Relaxed surfaces of Y3Si4 (Immm)

Miller indices refer to the conventional cell with roughly a = 3.9 Å, b = 4.2 Å, c = 17.8 Å. A slab's termination, or an adsorbate's site, needn't be the most stable one. Unless it was free, the lattice is the bulk crystal's, which may come from another functional.

A (213) slab (28 Si and 21 Y atoms), relaxed in r2SCAN:
49
Lattice="9.2306 0 0 1.1226 9.2246 0 0 0 26.9272" pbc="T T F"
Y 4.601 7.957 7.776
Si 2.235 6.402 7.901
Si 2.818 1.448 8.257
Si 7.62 7.649 8.512
Y 1.151 9.099 8.581
Si 8.156 2.657 8.866
Y 5.739 1.172 9.208
Y 3.585 4.217 9.202
Si 1.183 2.624 9.482
Y 9.405 5.481 9.986
Si 3.121 7.004 10.011
Si 6.569 3.909 10.086
Si 8.35 8.313 10.631
Y 5.957 6.709 10.827
Y 2.682 0.46 11.06
Si 1.343 8.063 11.294
Si 2.14 3.267 11.64
Y 8.418 1.701 11.797
Si 5.493 0.16 11.917
Si 7.401 4.549 12.254
Y 4.953 2.956 12.517
Y 2.845 5.948 12.693
Si 9.627 4.337 12.88
Si 2.271 8.759 13.401
Si 5.65 5.63 13.526
Y 8.576 7.194 13.464
Si 6.402 0.827 14.047
Y 5.076 8.44 14.234
Y 1.845 2.208 14.41
Si 8.628 0.615 14.673
Si 1.306 5.004 15.01
Y 7.61 3.463 15.13
Si 4.658 1.897 15.287
Si 6.577 6.326 15.633
Y 4.116 4.704 15.867
Y 1.964 7.68 16.1
Si 8.801 6.076 16.297
Si 0.229 1.255 16.841
Si 4.8 7.384 16.917
Y 7.747 8.908 16.941
Si 5.616 2.54 17.445
Y 3.213 0.947 17.725
Y 1.06 3.992 17.719
Si 7.873 2.507 18.062
Y 6.77 5.29 18.346
Si 9.531 6.739 18.415
Si 3.98 3.716 18.67
Si 5.686 7.987 19.026
Y 3.32 6.431 19.152

A (215) slab (28 Si and 21 Y atoms), relaxed in r2SCAN:
49
Lattice="9.2927 0 0 4.3367 9.815 0 0 0 27.1212" pbc="T T F"
Si 8.066 8.627 7.919
Si 4.42 1.015 8.522
Y 10.682 8.534 8.791
Si 9.605 3.801 9.025
Y 7.874 6.046 8.968
Y 7.066 2.259 9.081
Si 13.241 9.633 9.161
Si 10.708 5.698 9.904
Si 9.866 1.735 10.065
Y 6.74 9.309 10.275
Y 3.205 3.096 10.456
Si 5.84 4.581 10.506
Y 4.047 6.846 10.54
Si 5.128 0.516 10.775
Si 6.752 6.58 11.563
Si 5.964 2.545 11.749
Y 7.868 0.258 11.901
Y 8.669 3.955 11.998
Y 9.46 7.568 12.084
Si 11.36 5.371 12.22
Si 1.276 1.27 12.362
Si 12.209 7.427 13.14
Si 2.131 3.298 13.27
Y 4.02 1.062 13.453
Y 4.832 4.728 13.561
Y 5.645 8.394 13.668
Si 7.533 6.157 13.852
Si 6.748 2.028 13.981
Si 8.389 8.186 14.76
Si 7.597 4.084 14.901
Y 9.498 1.887 15.037
Y 10.288 5.5 15.124
Y 11.089 9.197 15.22
Si 3.701 6.91 15.373
Si 2.913 2.875 15.558
Si 4.537 8.939 16.346
Y 5.618 2.61 16.582
Si 3.825 4.874 16.615
Y 6.459 6.359 16.665
Y 2.925 0.147 16.847
Si 9.092 7.72 17.056
Si 8.249 3.758 17.217
Y 11.892 7.196 18.04
Si 10.054 9.637 17.96
Si 9.353 5.654 18.096
Y 1.791 3.409 18.153
Y 8.275 0.921 18.33
Si 5.245 8.44 18.599
Si 1.598 0.828 19.203
